Relaxed surfaces of NiRuMo2 (Pmmn)

Miller indices refer to the conventional cell with roughly a = 5.4 Å, b = 4.3 Å, c = 4.7 Å. A slab's termination, or an adsorbate's site, needn't be the most stable one. Unless it was free, the lattice is the bulk crystal's, which may come from another functional.

A (001) slab (12 Mo, 6 Ni and 6 Ru atoms), relaxed in r2SCAN:
24
Lattice="4.3581 0 0 0 5.3634 0 0 0 27.0865" pbc="T T F"
Ni 3.269 1.341 7.444
Ru 3.269 4.023 7.366
Mo 1.09 2.71 8.052
Mo 1.09 5.335 8.052
Mo 3.269 0.012 9.667
Mo 3.269 2.67 9.667
Ru 1.09 1.341 10.414
Ni 1.09 4.023 10.369
Ni 3.269 1.341 11.993
Ru 3.269 4.023 11.989
Mo 1.09 2.714 12.716
Mo 1.09 5.331 12.716
Mo 3.269 0.033 14.371
Mo 3.269 2.649 14.371
Ru 1.09 1.341 15.097
Ni 1.09 4.023 15.093
Ni 3.269 1.341 16.717
Ru 3.269 4.023 16.673
Mo 1.09 2.694 17.42
Mo 1.09 5.351 17.42
Mo 3.269 0.028 19.035
Mo 3.269 2.654 19.035
Ni 1.09 4.023 19.643
Ru 1.09 1.341 19.72

A (010) slab (12 Mo, 6 Ni and 6 Ru atoms), relaxed in r2SCAN:
24
Lattice="4.6962 0 0 0 5.3634 0 0 0 25.4752" pbc="T T F"
Ru 3.112 1.341 7.339
Ni 3.143 4.023 7.322
Mo 0.785 2.701 7.421
Mo 0.785 5.345 7.421
Mo 3.853 0.032 9.424
Mo 3.853 2.649 9.424
Ni 1.526 1.341 9.476
Ru 1.534 4.023 9.46
Ru 3.127 1.341 11.638
Ni 3.145 4.023 11.623
Mo 0.819 2.71 11.697
Mo 0.819 5.335 11.697
Mo 3.878 0.029 13.778
Mo 3.878 2.653 13.778
Ru 1.569 4.023 13.837
Ni 1.552 1.341 13.852
Ru 3.162 1.341 16.015
Ni 3.17 4.023 15.999
Mo 0.843 2.714 16.051
Mo 0.843 5.331 16.051
Mo 3.911 0.019 18.054
Mo 3.911 2.663 18.054
Ru 1.584 4.023 18.137
Ni 1.553 1.341 18.153

A (101) slab (12 Mo, 6 Ni and 6 Ru atoms), relaxed in r2SCAN:
24
Lattice="4.3581 0 0 0 7.1288 0 0 0 24.6153" pbc="T T F"
Ni 1.09 7.079 7.461
Mo 3.269 5.71 7.802
Mo 1.09 2.495 8.257
Ru 3.269 1.027 8.473
Ru 1.09 5.105 9.036
Mo 3.269 3.623 9.379
Mo 1.09 0.598 9.909
Ni 3.269 6.181 10.226
Ni 1.09 3.087 10.81
Mo 3.269 1.584 11.199
Mo 1.09 5.606 11.703
Ru 3.269 4.153 11.996
Ru 1.09 1.093 12.62
Mo 3.269 6.769 12.912
Mo 1.09 3.662 13.416
Ni 3.269 2.159 13.806
Ni 1.09 6.194 14.389
Mo 3.269 4.648 14.706
Mo 1.09 1.623 15.237
Ru 3.269 0.141 15.579
Ru 1.09 4.219 16.142
Mo 3.269 2.751 16.358
Mo 1.09 6.665 16.813
Ni 3.269 5.296 17.154

A (211) slab (20 Mo, 10 Ni and 10 Ru atoms), relaxed in r2SCAN:
40
Lattice="6.4068 0 0 -0.4779 8.3417 0 0 0 23.1469" pbc="T T F"
Ru 3.009 3.251 7.332
Mo 4.706 1.225 7.428
Ni 5.978 7.329 7.417
Mo 1.334 5.444 7.451
Mo 4.872 4.847 7.588
Mo 1.945 0.729 7.683
Ni 0.404 2.949 7.687
Ru 3.444 7.077 7.688
Ru 0.027 0.865 9.303
Ni 3.032 5.025 9.34
Mo 4.796 2.983 9.392
Mo 1.378 7.107 9.35
Ni 3.827 0.479 9.646
Mo 2.112 2.503 9.605
Ru 0.429 4.647 9.657
Mo 5.067 6.681 9.676
Ni 0.086 2.56 11.384
Mo 4.769 4.59 11.436
Ru 3.029 6.763 11.411
Mo 1.82 0.505 11.469
Mo 5.543 0.054 11.678
Ru 3.855 2.137 11.736
Mo 2.116 4.31 11.711
Ni 0.392 6.34 11.763
Ni 3.536 0.08 13.501
Mo 1.817 2.219 13.471
Ru 0.048 4.253 13.49
Mo 4.773 6.398 13.541
Mo 5.507 1.793 13.797
Ni 3.853 3.875 13.807
Mo 2.089 5.918 13.755
Ru 0.451 8.035 13.844
Ru 3.441 1.823 15.458
Ni 0.074 5.951 15.46
Mo 4.94 8.171 15.464
Mo 2.013 4.054 15.559
Ni 0.907 1.571 15.73
Mo 5.551 3.456 15.695
Mo 2.179 7.675 15.719
Ru 3.876 5.649 15.815
